Relaxed structures from a DFT study of the Σ29 (520)[001] symmetric tilt grain boundary in fcc Al

They can include metastable forms and reference structures, such as a clean host or a free molecule. Learned potentials proposed many of the starting structures, and made any amorphous part.

One form of the boundary (Al72), relaxed in r2SCAN:
72
Lattice="3.9947 0 0 1.9973 10.7559 0 0 0 27.6766" pbc="T T T"
Al 2.996 9.086 0.13
Al 2.996 2.803 0.432
Al 4.993 7.221 0.871
Al 0.999 0.933 1.19
Al 2.996 5.378 1.58
Al 4.993 9.823 1.971
Al 0.999 3.535 2.289
Al 2.996 7.953 2.728
Al 2.996 1.67 3.03
Al 4.993 6.112 3.465
Al 2.996 10.548 3.8
Al 2.996 4.287 4.19
Al 4.993 8.691 4.574
Al 0.999 2.439 4.825
Al 2.996 6.837 5.396
Al 2.996 0.513 5.609
Al 0.999 5.04 6.109
Al 2.996 9.405 6.488
Al 2.996 3.166 6.732
Al 0.999 1.244 7.244
Al 4.993 7.58 7.189
Al 0.999 3.752 8.499
Al 2.996 5.814 8.499
Al 4.993 10.192 8.499
Al 0.999 1.244 9.754
Al 4.993 7.58 9.81
Al 2.996 3.166 10.267
Al 2.996 9.405 10.511
Al 0.999 5.04 10.889
Al 2.996 0.513 11.389
Al 2.996 6.837 11.603
Al 0.999 2.439 12.174
Al 4.993 8.691 12.424
Al 2.996 4.287 12.809
Al 2.996 10.548 13.198
Al 4.993 6.112 13.533
Al 2.996 1.67 13.968
Al 2.996 7.953 14.27
Al 0.999 3.535 14.709
Al 4.993 9.823 15.028
Al 2.996 5.378 15.418
Al 0.999 0.933 15.809
Al 4.993 7.221 16.128
Al 2.996 2.803 16.567
Al 2.996 9.086 16.869
Al 0.999 4.643 17.304
Al 2.996 0.208 17.639
Al 2.996 6.469 18.028
Al 0.999 2.065 18.413
Al 4.993 8.317 18.663
Al 2.996 3.919 19.234
Al 2.996 10.243 19.447
Al 4.993 5.716 19.948
Al 2.996 1.351 20.326
Al 2.996 7.59 20.57
Al 0.999 3.176 21.027
Al 4.993 9.512 21.083
Al 0.999 0.564 22.338
Al 2.996 4.942 22.338
Al 4.993 7.004 22.338
Al 0.999 3.176 23.648
Al 4.993 9.512 23.592
Al 2.996 7.59 24.105
Al 2.996 1.351 24.349
Al 4.993 5.716 24.728
Al 2.996 10.243 25.228
Al 2.996 3.919 25.441
Al 4.993 8.317 26.012
Al 0.999 2.065 26.262
Al 2.996 6.469 26.647
Al 2.996 0.208 27.037
Al 0.999 4.643 27.371

One form of the boundary (Al146), relaxed in r2SCAN:
146
Lattice="7.9893 0 0 -1.9973 10.7559 0 0 0 28.0441" pbc="T T T"
Al 1.004 0.876 0.33
Al 4.989 0.875 0.34
Al 2.995 5.319 0.707
Al 6.991 5.32 0.709
Al 1.001 9.766 1.103
Al 4.989 9.76 1.12
Al 0.994 3.472 1.442
Al 4.998 3.474 1.441
Al -1 7.895 1.861
Al 2.995 7.894 1.85
Al 2.998 1.603 2.198
Al 6.987 1.608 2.183
Al 0.992 6.049 2.606
Al 4.996 6.048 2.604
Al -1.002 10.502 2.923
Al 2.994 10.488 2.96
Al 2.993 4.21 3.326
Al 6.99 4.214 3.332
Al 1.004 8.64 3.712
Al 4.984 8.632 3.717
Al 0.995 2.364 4
Al 4.993 2.37 3.997
Al -1.001 6.779 4.511
Al 2.994 6.774 4.479
Al 2.994 0.471 4.792
Al 6.986 0.455 4.792
Al 1.006 4.965 5.241
Al 4.981 4.965 5.239
Al -0.999 9.389 5.534
Al 2.992 9.384 5.651
Al 2.992 3.117 5.908
Al 6.991 3.059 5.89
Al 1.08 7.532 6.317
Al 4.906 7.531 6.318
Al 1.002 1.186 6.47
Al 4.982 1.21 6.468
Al -1.001 5.553 7.21
Al 2.991 5.745 7.408
Al 1.018 3.734 7.726
Al 4.97 3.742 7.726
Al 4.966 10.192 7.744
Al 1.022 10.194 7.756
Al -1.001 8.14 7.875
Al 0.988 1.288 9.004
Al 4.999 1.295 9.007
Al 1.334 7.538 9.039
Al 4.654 7.534 9.038
Al 2.991 3.2 9.544
Al 6.992 3.239 9.515
Al 2.996 9.508 9.868
Al -1.002 9.56 10.013
Al 1.024 5.076 10.185
Al 4.965 5.075 10.188
Al 2.997 0.595 10.694
Al 6.987 0.6 10.697
Al -1.002 6.923 10.775
Al 2.996 6.878 11.082
Al 0.991 2.492 11.46
Al 4.998 2.494 11.462
Al 1 8.745 11.744
Al 4.989 8.743 11.74
Al 2.994 4.323 12.118
Al 6.989 4.361 12.074
Al 2.994 10.61 12.517
Al -0.999 10.641 12.572
Al 0.969 6.164 12.852
Al 5.021 6.164 12.854
Al 2.999 1.732 13.276
Al 6.986 1.743 13.278
Al -1 8.013 13.582
Al 2.995 8.019 13.63
Al 0.994 3.593 14.014
Al 4.998 3.594 14.015
Al 1.003 9.881 14.362
Al 4.988 9.88 14.352
Al -0.999 5.436 14.731
Al 2.997 5.437 14.729
Al 1.003 0.996 15.142
Al 4.991 0.99 15.125
Al 0.994 7.282 15.463
Al 4.998 7.284 15.464
Al 2.997 2.862 15.872
Al 6.992 2.861 15.883
Al -0.995 9.148 16.205
Al 2.994 9.153 16.22
Al 0.996 4.708 16.626
Al 5 4.707 16.628
Al 6.994 0.254 16.945
Al 2.998 0.268 16.982
Al 2.999 6.546 17.348
Al -0.998 6.542 17.354
Al 1.008 2.124 17.739
Al 4.988 2.116 17.734
Al 0.999 8.386 18.019
Al 4.997 8.392 18.022
Al 2.998 3.982 18.501
Al 6.993 3.977 18.533
Al -0.994 10.301 18.814
Al 2.998 10.285 18.815
Al 1.011 5.791 19.261
Al 4.986 5.791 19.263
Al 6.991 1.367 19.556
Al 3 1.372 19.673
Al 3 7.639 19.93
Al -0.999 7.697 19.913
Al 1.086 3.225 20.34
Al 4.912 3.224 20.339
Al 1.01 9.546 20.491
Al 4.99 9.57 20.492
Al 6.993 5.203 21.232
Al 3.001 5.011 21.43
Al 1.022 7.014 21.749
Al 4.974 7.022 21.748
Al 1.026 0.564 21.767
Al 4.97 0.562 21.778
Al 6.993 2.616 21.897
Al 0.993 9.461 23.029
Al 5.004 9.468 23.026
Al 1.338 3.222 23.06
Al 4.658 3.218 23.061
Al -1 7.517 23.537
Al 3.001 7.556 23.566
Al 2.996 1.248 23.89
Al 6.994 1.196 24.035
Al 1.027 5.681 24.21
Al 4.968 5.68 24.207
Al -0.995 10.156 24.719
Al 2.995 10.161 24.716
Al 6.994 3.833 24.797
Al 2.996 3.878 25.104
Al 0.994 8.262 25.484
Al 5.001 8.264 25.482
Al 1.003 2.013 25.762
Al 4.992 2.011 25.766
Al -0.997 6.395 26.096
Al 2.998 6.433 26.14
Al 2.998 0.146 26.54
Al 6.991 0.115 26.594
Al 0.971 4.592 26.876
Al 5.023 4.591 26.875
Al -0.994 9.013 27.3
Al 2.993 9.024 27.298
Al 6.992 2.743 27.604
Al 2.997 2.737 27.652
Al 0.994 7.162 28.037
Al 4.998 7.163 28.036

One form of the boundary (Al74), relaxed in r2SCAN:
74
Lattice="3.9947 0 0 1.9973 10.7559 0 0 0 28.4544" pbc="T T T"
Al 4.993 6.666 0.004
Al 0.999 0.375 0.371
Al 2.996 4.807 0.774
Al 4.993 9.259 1.101
Al 0.999 2.964 1.523
Al 2.996 7.388 1.854
Al 2.996 1.133 2.263
Al 4.993 5.537 2.628
Al 2.996 10.034 2.896
Al 2.996 3.684 3.456
Al 4.993 8.107 3.674
Al 0.999 1.883 4.175
Al 2.996 6.244 4.552
Al 2.996 0.005 4.801
Al 0.999 4.419 5.255
Al 2.996 8.839 5.31
Al 0.999 0.594 6.567
Al 2.996 2.658 6.567
Al 4.993 7.019 6.567
Al 2.996 8.839 7.823
Al 0.999 4.419 7.879
Al 2.996 0.005 8.332
Al 2.996 6.244 8.581
Al 0.999 1.883 8.958
Al 4.993 8.107 9.459
Al 2.996 3.684 9.677
Al 2.996 10.034 10.238
Al 4.993 5.537 10.505
Al 2.996 1.133 10.87
Al 2.996 7.388 11.279
Al 0.999 2.964 11.61
Al 4.993 9.259 12.032
Al 2.996 4.807 12.359
Al 0.999 0.375 12.763
Al 4.993 6.666 13.129
Al 2.996 2.236 13.475
Al 2.996 8.52 13.885
Al 0.999 4.09 14.231
Al 4.993 10.381 14.598
Al 2.996 5.949 15.001
Al 0.999 1.496 15.329
Al 4.993 7.792 15.751
Al 2.996 3.368 16.081
Al 2.996 9.623 16.49
Al 0.999 5.219 16.855
Al 2.996 0.722 17.123
Al 2.996 7.072 17.683
Al 0.999 2.649 17.901
Al 4.993 8.873 18.402
Al 2.996 4.512 18.779
Al 2.996 10.751 19.028
Al 2.996 1.917 19.538
Al 4.993 6.337 19.482
Al 0.999 3.737 20.794
Al 2.996 8.098 20.794
Al 4.993 10.161 20.794
Al 2.996 1.917 22.05
Al 4.993 6.337 22.106
Al 2.996 10.751 22.559
Al 2.996 4.512 22.808
Al 4.993 8.873 23.185
Al 0.999 2.649 23.686
Al 2.996 7.072 23.904
Al 2.996 0.722 24.465
Al 0.999 5.219 24.732
Al 2.996 9.623 25.097
Al 2.996 3.368 25.507
Al 4.993 7.792 25.837
Al 0.999 1.496 26.259
Al 2.996 5.949 26.586
Al 4.993 10.381 26.99
Al 0.999 4.09 27.356
Al 2.996 8.52 27.702
Al 2.996 2.236 28.112

One form of the boundary (Al74), relaxed in r2SCAN:
74
Lattice="3.9947 0 0 1.9973 10.7559 0 0 0 28.4543" pbc="T T T"
Al 2.996 0.375 0.337
Al 0.999 4.807 0.74
Al 2.996 9.259 1.068
Al 2.996 2.964 1.49
Al 4.993 7.388 1.82
Al 0.999 1.133 2.23
Al 2.996 5.537 2.594
Al 4.993 10.034 2.862
Al 0.999 3.684 3.423
Al 2.996 8.107 3.64
Al 2.996 1.883 4.141
Al 4.993 6.244 4.519
Al 0.999 0.005 4.768
Al 2.996 4.419 5.221
Al 4.993 8.839 5.277
Al 2.996 0.594 6.533
Al 0.999 2.658 6.533
Al 2.996 7.019 6.533
Al 2.996 4.419 7.845
Al 4.993 8.839 7.789
Al 0.999 0.005 8.298
Al 4.993 6.244 8.547
Al 2.996 1.883 8.925
Al 2.996 8.107 9.426
Al 0.999 3.684 9.643
Al 4.993 10.034 10.204
Al 2.996 5.537 10.471
Al 0.999 1.133 10.836
Al 4.993 7.388 11.246
Al 2.996 2.964 11.576
Al 2.996 9.259 11.998
Al 0.999 4.807 12.326
Al 2.996 0.375 12.729
Al 2.996 6.666 13.096
Al 0.999 2.236 13.441
Al 4.993 8.52 13.852
Al 2.996 4.09 14.198
Al 2.996 10.381 14.564
Al 4.993 5.949 14.967
Al 2.996 1.496 15.295
Al 2.996 7.792 15.717
Al 0.999 3.368 16.047
Al 4.993 9.623 16.457
Al 2.996 5.219 16.822
Al 0.999 0.722 17.089
Al 4.993 7.072 17.65
Al 2.996 2.649 17.868
Al 2.996 8.873 18.368
Al 0.999 4.512 18.746
Al 4.993 10.751 18.995
Al 2.996 6.337 19.448
Al 0.999 1.917 19.504
Al 2.996 3.737 20.76
Al 4.993 8.098 20.76
Al 2.996 10.161 20.76
Al 0.999 1.917 22.016
Al 2.996 6.337 22.072
Al 4.993 10.751 22.526
Al 0.999 4.512 22.774
Al 2.996 8.873 23.152
Al 2.996 2.649 23.653
Al 4.993 7.072 23.871
Al 0.999 0.722 24.431
Al 2.996 5.219 24.699
Al 4.993 9.623 25.063
Al 0.999 3.368 25.473
Al 2.996 7.792 25.803
Al 2.996 1.496 26.225
Al 4.993 5.949 26.553
Al 2.996 10.381 26.956
Al 2.996 4.09 27.323
Al 4.993 8.52 27.669
Al 0.999 2.236 28.079
Al 2.996 6.666 28.425

One form of the boundary (Al148), relaxed in r2SCAN:
148
Lattice="7.9893 0 0 1.9973 10.7559 0 0 0 28.451" pbc="T T T"
Al 1 3.531 0.012
Al 4.992 3.529 0.011
Al 2.996 7.956 0.393
Al 6.992 7.961 0.38
Al 2.997 1.674 0.755
Al 6.99 1.674 0.759
Al 4.994 6.102 1.147
Al 8.988 6.1 1.145
Al 2.998 10.577 1.471
Al 6.989 10.574 1.475
Al 2.996 4.265 1.915
Al 6.992 4.265 1.909
Al 4.993 8.708 2.238
Al 8.988 8.704 2.235
Al 1 2.427 2.592
Al 4.993 2.427 2.592
Al 2.996 6.825 3.023
Al 6.99 6.832 3.002
Al 6.991 0.533 3.364
Al 2.996 0.565 3.374
Al 1.004 5.01 3.824
Al 4.988 5.007 3.822
Al 3.001 9.477 4.039
Al 6.983 9.476 4.043
Al 6.99 3.133 4.504
Al 2.996 3.197 4.55
Al 4.985 7.54 4.826
Al 8.993 7.549 4.822
Al 0.998 1.26 5.095
Al 4.994 1.262 5.093
Al 6.991 5.676 5.791
Al 0.999 3.79 6.383
Al 4.994 3.789 6.381
Al 2.995 8.336 6.379
Al 6.989 8.338 6.385
Al 4.992 10.336 6.372
Al 8.988 10.336 6.388
Al 2.996 5.674 6.974
Al 0.999 1.261 7.67
Al 4.993 1.258 7.669
Al 4.999 7.547 7.94
Al 8.979 7.538 7.937
Al 6.99 3.194 8.214
Al 2.996 3.131 8.26
Al 2.988 9.474 8.72
Al 6.996 9.475 8.726
Al 0.993 5.006 8.942
Al 4.999 5.008 8.94
Al 2.996 0.531 9.4
Al 6.991 0.563 9.389
Al 6.99 6.823 9.741
Al 2.995 6.83 9.761
Al 0.998 2.425 10.172
Al 4.994 2.425 10.172
Al 4.993 8.702 10.528
Al 8.988 8.706 10.525
Al 6.991 4.263 10.849
Al 2.998 4.263 10.854
Al 2.994 10.572 11.288
Al 6.993 10.576 11.293
Al 4.993 6.098 11.618
Al 8.989 6.1 11.617
Al 2.996 1.672 12.004
Al 6.991 1.672 12.008
Al 2.998 7.959 12.383
Al 6.991 7.954 12.37
Al 0.997 3.527 12.752
Al 4.995 3.529 12.752
Al 4.994 9.824 13.119
Al 8.987 9.821 13.117
Al 2.996 5.377 13.495
Al 6.991 5.377 13.495
Al 0.998 0.93 13.87
Al 4.995 0.933 13.872
Al 4.995 7.227 14.237
Al 8.987 7.225 14.237
Al 2.994 2.795 14.606
Al 6.991 2.8 14.619
Al 2.996 9.082 14.985
Al 6.99 9.082 14.981
Al 0.999 4.656 15.371
Al 4.993 4.654 15.372
Al 2.998 0.182 15.701
Al 6.988 0.178 15.696
Al 2.994 6.491 16.135
Al 6.991 6.491 16.14
Al 4.993 2.048 16.464
Al 0.999 2.052 16.46
Al 4.994 8.329 16.817
Al 8.987 8.329 16.817
Al 2.997 3.924 17.227
Al 6.991 3.931 17.249
Al 2.996 10.223 17.589
Al 6.991 10.191 17.6
Al 4.998 5.748 18.047
Al 8.983 5.746 18.049
Al 3.004 1.28 18.269
Al 6.986 1.279 18.265
Al 2.996 7.623 18.729
Al 6.991 7.559 18.776
Al 0.994 3.207 19.048
Al 5.001 3.216 19.052
Al 4.992 9.494 19.319
Al 8.989 9.496 19.32
Al 2.996 5.08 20.016
Al 0.998 0.42 20.613
Al 4.994 0.42 20.598
Al 2.997 2.418 20.61
Al 6.992 2.42 20.604
Al 4.992 6.967 20.607
Al 8.988 6.966 20.608
Al 6.991 5.082 21.199
Al 4.994 9.498 21.894
Al 8.987 9.495 21.896
Al 1.007 3.218 22.162
Al 4.988 3.209 22.166
Al 2.996 7.561 22.439
Al 6.991 7.625 22.485
Al 6.998 1.282 22.945
Al 2.991 1.28 22.951
Al 4.988 5.748 23.165
Al 8.993 5.75 23.167
Al 2.996 10.192 23.615
Al 6.991 10.224 23.625
Al 2.996 3.933 23.966
Al 6.991 3.926 23.987
Al 4.993 8.331 24.397
Al 8.988 8.331 24.397
Al 0.998 2.05 24.751
Al 4.994 2.054 24.754
Al 2.996 6.493 25.075
Al 6.989 6.493 25.08
Al 2.994 0.18 25.519
Al 6.992 0.184 25.514
Al 0.998 4.656 25.843
Al 4.993 4.658 25.844
Al 2.995 9.084 26.234
Al 6.991 9.084 26.23
Al 2.996 2.802 26.596
Al 6.989 2.797 26.609
Al 4.992 7.227 26.977
Al 8.99 7.229 26.978
Al 1 0.935 27.343
Al 4.992 0.932 27.344
Al 2.996 5.379 27.72
Al 6.991 5.379 27.72
Al 4.992 9.823 28.097
Al 8.989 9.826 28.096

One form of the boundary (Al150), relaxed in r2SCAN:
150
Lattice="7.9893 0 0 1.9973 10.7559 0 0 0 28.843" pbc="T T T"
Al 3.996 6.346 0.198
Al 7.988 6.339 0.197
Al 3.994 0.036 0.567
Al 7.989 0.037 0.575
Al 1.999 4.498 0.934
Al 5.989 4.489 0.93
Al 3.991 8.933 1.324
Al 7.992 8.931 1.324
Al 7.99 2.65 1.638
Al 3.996 2.628 1.686
Al 1.996 7.083 2.092
Al 5.993 7.077 2.067
Al 2.007 0.762 2.415
Al 5.984 0.767 2.417
Al 3.998 5.24 2.795
Al 7.987 5.229 2.805
Al 1.998 9.684 3.221
Al 5.992 9.654 3.181
Al 2.003 3.387 3.53
Al 5.987 3.402 3.54
Al 4.01 7.824 3.927
Al 7.974 7.823 3.926
Al 7.989 1.56 4.157
Al 3.995 1.512 4.291
Al 1.996 5.926 4.708
Al 5.993 5.987 4.729
Al 4.103 10.398 5.065
Al 7.881 10.396 5.064
Al 4.004 4.14 5.413
Al 7.978 4.13 5.426
Al 1.997 8.488 5.783
Al 5.991 8.599 5.985
Al 2.008 2.239 6.072
Al 5.978 2.229 6.078
Al 7.989 0.336 6.522
Al 3.993 6.67 6.48
Al 7.99 6.671 6.478
Al 1.987 4.901 7.728
Al 7.989 2.828 7.775
Al 3.993 2.877 7.754
Al 6.003 4.897 7.765
Al 3.891 9.217 7.776
Al 8.093 9.215 7.776
Al 3.994 0.242 8.478
Al 7.989 0.29 9.017
Al 3.981 6.614 9.077
Al 8.002 6.606 9.077
Al 2.02 2.176 9.445
Al 5.968 2.172 9.441
Al 5.993 8.458 9.648
Al 1.995 8.444 9.771
Al 3.996 4.072 10.131
Al 7.986 4.061 10.14
Al 4.081 10.318 10.509
Al 7.903 10.317 10.508
Al 1.996 5.864 10.843
Al 5.993 5.886 10.827
Al 3.994 1.432 11.268
Al 7.99 1.48 11.384
Al 4.007 7.744 11.636
Al 7.977 7.744 11.637
Al 2.005 3.307 12.012
Al 5.985 3.312 12.005
Al 1.999 9.601 12.358
Al 5.992 9.576 12.384
Al 7.987 5.148 12.757
Al 3.998 5.152 12.76
Al 2.006 0.692 13.136
Al 5.985 0.694 13.134
Al 1.997 6.997 13.465
Al 5.993 6.994 13.489
Al 3.995 2.553 13.873
Al 7.991 2.569 13.913
Al 3.992 8.857 14.234
Al 7.991 8.855 14.235
Al 1.999 4.417 14.618
Al 5.991 4.41 14.619
Al 1.998 10.719 14.996
Al 5.992 10.72 14.988
Al 3.997 6.267 15.352
Al 7.987 6.258 15.356
Al 1.994 1.825 15.745
Al 5.996 1.823 15.746
Al 1.997 8.106 16.059
Al 5.991 8.128 16.108
Al 3.994 3.679 16.488
Al 7.99 3.673 16.514
Al 4.003 9.989 16.839
Al 7.98 9.994 16.837
Al 2 5.527 17.226
Al 5.989 5.516 17.216
Al 3.994 1.102 17.603
Al 7.988 1.072 17.643
Al 4 7.354 17.961
Al 7.983 7.369 17.952
Al 2.012 2.933 18.347
Al 5.977 2.932 18.348
Al 1.997 9.196 18.579
Al 5.992 9.244 18.712
Al 7.991 4.83 19.129
Al 3.994 4.769 19.15
Al 2.106 0.36 19.485
Al 5.884 0.358 19.487
Al 2.009 6.626 19.848
Al 5.983 6.616 19.834
Al 7.99 2.268 20.204
Al 3.996 2.157 20.407
Al 4.008 8.527 20.5
Al 7.979 8.517 20.494
Al 1.997 4.085 20.9
Al 5.994 4.086 20.902
Al 1.998 10.42 20.943
Al 8 5.855 22.149
Al 1.893 1.541 22.197
Al 6.096 1.539 22.198
Al 3.984 5.859 22.187
Al 1.998 7.928 22.197
Al 5.994 7.879 22.176
Al 5.993 10.514 22.9
Al 1.998 10.466 23.439
Al 6.005 4.142 23.498
Al 1.985 4.15 23.498
Al 4.019 8.583 23.863
Al 7.966 8.58 23.866
Al 3.994 2.298 24.07
Al 7.991 2.312 24.193
Al 2.001 6.695 24.561
Al 5.99 6.683 24.552
Al 2.084 0.439 24.929
Al 5.906 0.438 24.93
Al 3.993 4.87 25.249
Al 7.991 4.892 25.265
Al 5.993 9.324 25.689
Al 1.996 9.276 25.806
Al 2.01 3.011 26.059
Al 5.979 3.012 26.058
Al 4.002 7.444 26.426
Al 7.981 7.449 26.433
Al 3.994 1.18 26.805
Al 7.988 1.155 26.78
Al 1.999 5.608 27.179
Al 5.989 5.604 27.182
Al 4.002 10.062 27.555
Al 7.98 10.064 27.557
Al 3.994 3.762 27.91
Al 7.99 3.759 27.887
Al 1.996 8.187 28.335
Al 5.991 8.203 28.294
Al 1.996 1.901 28.657
Al 5.995 1.899 28.655

The cleaved cell (Al74), relaxed in r2SCAN:
74
Lattice="3.9947 0 0 1.9973 10.7559 0 0 0 41.4544" pbc="T T F"
Al 1.001 0.743 7.109
Al 4.995 7.05 7.471
Al 2.998 2.544 7.699
Al 2.998 8.887 8.006
Al 1.001 4.448 8.39
Al 4.995 10.719 8.861
Al 2.998 6.275 9.226
Al 1.001 1.841 9.612
Al 4.995 8.14 9.964
Al 2.998 3.686 10.282
Al 2.998 9.965 10.693
Al 4.995 5.496 11.057
Al 2.998 1.056 11.44
Al 2.998 7.346 11.798
Al 1.001 2.917 12.165
Al 4.995 9.211 12.542
Al 2.998 4.766 12.917
Al 1.001 0.313 13.28
Al 4.995 6.62 13.666
Al 2.998 2.187 14.019
Al 2.998 8.477 14.401
Al 1.001 4.044 14.771
Al 4.995 10.333 15.121
Al 2.998 5.91 15.522
Al 1.001 1.455 15.844
Al 4.995 7.746 16.275
Al 2.998 3.322 16.61
Al 2.998 9.576 17.005
Al 1.001 5.176 17.37
Al 2.998 0.682 17.631
Al 2.998 7.027 18.184
Al 1.001 2.602 18.409
Al 4.995 8.821 18.906
Al 2.998 4.462 19.278
Al 2.998 10.719 19.524
Al 2.998 1.866 20.035
Al 4.995 6.271 19.969
Al 2.998 8.068 21.091
Al 1.001 3.728 21.275
Al 4.995 10.135 21.292
Al 2.998 1.949 22.537
Al 4.995 6.399 22.59
Al 1.001 0.029 23.04
Al 2.998 4.553 23.293
Al 4.995 8.914 23.7
Al 1.001 2.688 24.162
Al 2.998 7.109 24.388
Al 2.998 0.757 24.942
Al 1.001 5.247 25.197
Al 2.998 9.663 25.579
Al 2.998 3.405 25.959
Al 4.995 7.829 26.307
Al 1.001 1.519 26.718
Al 2.998 5.976 27.043
Al 4.995 10.407 27.454
Al 1.001 4.109 27.803
Al 2.998 8.548 28.169
Al 2.998 2.246 28.568
Al 4.995 6.699 28.912
Al 1.001 0.39 29.305
Al 2.998 4.828 29.661
Al 4.995 9.279 30.019
Al 1.001 2.979 30.414
Al 2.998 7.439 30.765
Al 2.998 1.165 31.185
Al 4.995 5.619 31.501
Al 2.998 10.069 31.847
Al 2.998 3.749 32.245
Al 4.995 8.191 32.595
Al 1.001 1.927 33.078
Al 2.998 6.352 33.46
Al 2.998 0.01 33.76
Al 1.001 4.527 33.995
Al 2.998 8.967 34.346
